Relaxed structures from a DFT study of the coincidence interface of Cu(111) with Ta-terminated WC-type TaN(0001)

They can include metastable forms and reference structures, such as a clean host or a free molecule. Learned potentials proposed many of the starting structures, and made any amorphous part.

A slab (Cu84N27Ta36), relaxed in r2SCAN with the first 30 atoms held:
147
Lattice="7.5849 4.3791 0 -7.5849 4.3791 0 0 0 36.4482" pbc="T T F"
N 2.486 1.462 13.715
N -0.051 2.927 13.715
N 5.006 2.927 13.715
N -2.579 4.377 13.715
N 2.478 4.377 13.715
N 7.534 4.377 13.715
N -0.042 5.842 13.715
N 5.014 5.842 13.715
N 2.478 7.306 13.715
Ta -0.865 1.463 15.184
Ta -3.431 2.899 15.184
Ta 1.625 2.899 15.184
Ta -5.961 4.404 15.184
Ta -0.904 4.404 15.184
Ta 4.153 4.404 15.184
Ta -3.393 5.842 15.184
Ta 1.663 5.842 15.184
Ta -0.903 7.279 15.184
Cu -1.906 1.466 17.499
Cu 0.795 1.462 17.46
Cu -5.442 3.501 17.499
Cu -0.385 3.501 17.499
Cu 4.671 3.501 17.499
Cu -2.908 3.8 17.499
Cu 2.148 3.8 17.499
Cu -4.435 5.845 17.499
Cu -1.733 5.841 17.46
Cu 0.622 5.845 17.499
Cu 3.323 5.841 17.46
Cu -0.38 8.179 17.499
Ta -0.891 1.462 6.506
Ta -3.419 2.922 6.506
Ta 1.638 2.922 6.506
Ta -5.947 4.382 6.506
Ta -0.891 4.382 6.506
Ta 4.166 4.382 6.506
Ta -3.419 5.842 6.506
Ta 1.638 5.842 6.506
Ta -0.891 7.301 6.506
N 2.481 1.462 7.977
N -0.048 2.922 7.977
N 5.009 2.922 7.977
N -2.576 4.382 7.977
N 2.48 4.382 7.977
N 7.537 4.382 7.977
N -0.048 5.842 7.977
N 5.009 5.842 7.977
N 2.48 7.301 7.977
Ta -0.891 1.462 9.392
Ta -3.419 2.922 9.392
Ta 1.638 2.922 9.392
Ta -5.947 4.382 9.392
Ta -0.891 4.382 9.392
Ta 4.166 4.382 9.392
Ta -3.419 5.841 9.392
Ta 1.638 5.841 9.392
Ta -0.891 7.301 9.392
N 2.481 1.462 10.844
N -0.048 2.922 10.844
N 5.009 2.922 10.844
N -2.576 4.382 10.844
N 2.48 4.382 10.844
N 7.537 4.382 10.844
N -0.048 5.842 10.844
N 5.009 5.842 10.844
N 2.48 7.301 10.844
Ta -0.891 1.462 12.29
Ta -3.419 2.922 12.29
Ta 1.638 2.922 12.29
Ta -5.947 4.381 12.29
Ta -0.89 4.381 12.29
Ta 4.166 4.381 12.29
Ta -3.419 5.841 12.29
Ta 1.637 5.841 12.29
Ta -0.89 7.302 12.29
Cu -0.485 0.771 19.576
Cu -4.221 2.916 19.576
Cu -1.733 2.922 19.568
Cu 0.836 2.916 19.576
Cu 3.323 2.922 19.568
Cu -5.551 5.079 19.576
Cu -3.013 5.15 19.576
Cu -0.495 5.079 19.576
Cu 2.044 5.15 19.576
Cu 4.562 5.079 19.576
Cu -1.692 7.295 19.576
Cu 0.795 7.301 19.568
Cu -2.992 2.186 21.639
Cu -0.466 2.2 21.639
Cu 2.064 2.186 21.639
Cu -6.798 4.38 21.639
Cu -4.262 4.382 21.635
Cu -1.742 4.38 21.639
Cu 0.795 4.382 21.635
Cu 3.315 4.38 21.639
Cu 5.852 4.382 21.635
Cu -2.994 6.579 21.639
Cu -0.464 6.565 21.639
Cu 2.062 6.579 21.639
Cu -1.731 1.462 23.701
Cu 0.795 1.462 23.699
Cu -5.526 3.654 23.701
Cu -2.999 3.651 23.701
Cu -0.469 3.654 23.701
Cu 2.058 3.651 23.701
Cu 4.587 3.654 23.701
Cu -4.26 5.841 23.701
Cu -1.733 5.841 23.699
Cu 0.797 5.841 23.701
Cu 3.323 5.841 23.699
Cu -0.471 8.03 23.701
Cu -0.469 0.732 25.761
Cu -4.262 2.922 25.761
Cu -1.733 2.922 25.761
Cu 0.794 2.922 25.761
Cu 3.323 2.922 25.761
Cu -5.526 5.112 25.761
Cu -2.997 5.111 25.761
Cu -0.469 5.112 25.761
Cu 2.06 5.111 25.761
Cu 4.588 5.112 25.761
Cu -1.734 7.301 25.761
Cu 0.795 7.301 25.761
Cu -2.998 2.193 27.818
Cu -0.469 2.192 27.818
Cu 2.059 2.193 27.818
Cu -6.789 4.382 27.818
Cu -4.262 4.382 27.817
Cu -1.733 4.382 27.818
Cu 0.795 4.382 27.817
Cu 3.324 4.382 27.818
Cu 5.852 4.382 27.817
Cu -2.998 6.571 27.818
Cu -0.47 6.572 27.818
Cu 2.059 6.571 27.818
Cu -1.733 1.463 29.858
Cu 0.795 1.462 29.858
Cu -5.526 3.652 29.858
Cu -2.997 3.652 29.858
Cu -0.469 3.652 29.858
Cu 2.059 3.652 29.858
Cu 4.587 3.652 29.858
Cu -4.262 5.842 29.858
Cu -1.733 5.841 29.858
Cu 0.795 5.842 29.858
Cu 3.323 5.841 29.858
Cu -0.469 8.031 29.858

A slab (Cu84N27Ta36), relaxed in r2SCAN with the first 30 atoms held:
147
Lattice="7.5849 4.3791 0 -7.5849 4.3791 0 0 0 36.6531" pbc="T T F"
N 2.486 1.462 16.03
N -0.05 2.927 16.03
N 5.006 2.927 16.03
N -2.578 4.377 16.03
N 2.478 4.377 16.03
N 7.535 4.377 16.03
N -0.042 5.841 16.03
N 5.015 5.841 16.03
N 2.478 7.306 16.03
Ta -0.864 1.463 17.499
Ta -3.431 2.899 17.499
Ta 1.626 2.899 17.499
Ta -5.96 4.404 17.499
Ta -0.904 4.404 17.499
Ta 4.153 4.404 17.499
Ta -3.393 5.842 17.499
Ta 1.664 5.842 17.499
Ta -0.902 7.279 17.499
Cu -1.906 1.465 19.814
Cu 0.795 1.462 19.775
Cu -5.442 3.5 19.814
Cu -0.385 3.5 19.814
Cu 4.672 3.5 19.814
Cu -2.908 3.8 19.814
Cu 2.149 3.8 19.814
Cu -4.434 5.845 19.814
Cu -1.733 5.841 19.775
Cu 0.622 5.845 19.814
Cu 3.324 5.841 19.775
Cu -0.38 8.179 19.814
Cu -5.947 4.382 6.138
Cu -0.89 4.382 6.138
Cu 4.166 4.382 6.138
Cu -2.195 2.122 6.642
Cu 2.861 2.122 6.642
Cu 0.333 2.264 6.642
Cu -3.337 4.382 6.642
Cu 1.72 4.382 6.642
Cu 6.776 4.382 6.642
Cu 0.333 6.501 6.642
Cu -2.196 6.643 6.642
Cu 2.861 6.643 6.642
Ta -5.947 4.381 8.708
Ta -0.89 4.381 8.708
Ta 4.167 4.381 8.708
Ta -0.89 1.462 8.858
Ta -3.418 2.922 8.858
Ta 1.638 2.922 8.858
Ta -3.418 5.841 8.858
Ta 1.638 5.841 8.858
Ta -0.89 7.301 8.858
N 2.477 1.455 10.289
N -0.051 2.929 10.289
N 5.005 2.929 10.289
N -2.568 4.381 10.289
N 2.489 4.381 10.289
N 7.545 4.381 10.289
N -0.051 5.834 10.289
N 5.005 5.834 10.289
N 2.477 7.308 10.289
Ta -0.89 1.462 11.713
Ta -3.418 2.922 11.713
Ta 1.638 2.922 11.713
Ta -5.947 4.381 11.697
Ta -0.89 4.381 11.697
Ta 4.167 4.381 11.697
Ta -3.418 5.841 11.713
Ta 1.638 5.841 11.713
Ta -0.89 7.301 11.713
N 2.48 1.459 13.159
N -0.049 2.925 13.159
N 5.007 2.925 13.159
N -2.573 4.381 13.159
N 2.484 4.381 13.159
N 7.541 4.381 13.159
N -0.049 5.838 13.159
N 5.008 5.838 13.159
N 2.479 7.304 13.159
Ta -0.891 1.462 14.605
Ta -3.418 2.922 14.605
Ta 1.638 2.922 14.605
Ta -5.947 4.381 14.604
Ta -0.89 4.381 14.604
Ta 4.167 4.381 14.604
Ta -3.419 5.841 14.605
Ta 1.638 5.841 14.605
Ta -0.89 7.301 14.605
Cu -0.483 0.769 21.891
Cu -4.222 2.915 21.891
Cu -1.733 2.922 21.883
Cu 0.835 2.915 21.891
Cu 3.324 2.922 21.883
Cu -5.55 5.081 21.891
Cu -3.011 5.149 21.891
Cu -0.494 5.081 21.891
Cu 2.045 5.149 21.891
Cu 4.563 5.081 21.891
Cu -1.694 7.295 21.891
Cu 0.795 7.301 21.883
Cu -2.992 2.186 23.957
Cu -0.466 2.199 23.957
Cu 2.064 2.186 23.957
Cu -6.797 4.38 23.957
Cu -4.261 4.381 23.952
Cu -1.74 4.38 23.957
Cu 0.795 4.381 23.952
Cu 3.316 4.38 23.957
Cu 5.852 4.381 23.952
Cu -2.994 6.578 23.957
Cu -0.464 6.565 23.957
Cu 2.062 6.578 23.957
Cu -1.732 1.461 26.017
Cu 0.796 1.462 26.015
Cu -5.525 3.653 26.017
Cu -2.998 3.651 26.017
Cu -0.468 3.653 26.017
Cu 2.058 3.651 26.017
Cu 4.588 3.653 26.017
Cu -4.26 5.84 26.017
Cu -1.733 5.841 26.015
Cu 0.796 5.84 26.017
Cu 3.324 5.841 26.015
Cu -0.47 8.03 26.017
Cu -0.468 0.731 28.074
Cu -4.261 2.921 28.074
Cu -1.733 2.921 28.073
Cu 0.795 2.921 28.074
Cu 3.324 2.921 28.073
Cu -5.525 5.111 28.074
Cu -2.997 5.111 28.074
Cu -0.468 5.111 28.074
Cu 2.06 5.111 28.074
Cu 4.588 5.111 28.074
Cu -1.733 7.3 28.074
Cu 0.796 7.301 28.073
Cu -2.997 2.192 30.115
Cu -0.469 2.191 30.115
Cu 2.059 2.192 30.115
Cu -6.789 4.381 30.115
Cu -4.261 4.381 30.114
Cu -1.732 4.381 30.115
Cu 0.796 4.381 30.114
Cu 3.324 4.381 30.115
Cu 5.852 4.381 30.114
Cu -2.997 6.57 30.115
Cu -0.469 6.571 30.115
Cu 2.06 6.57 30.115
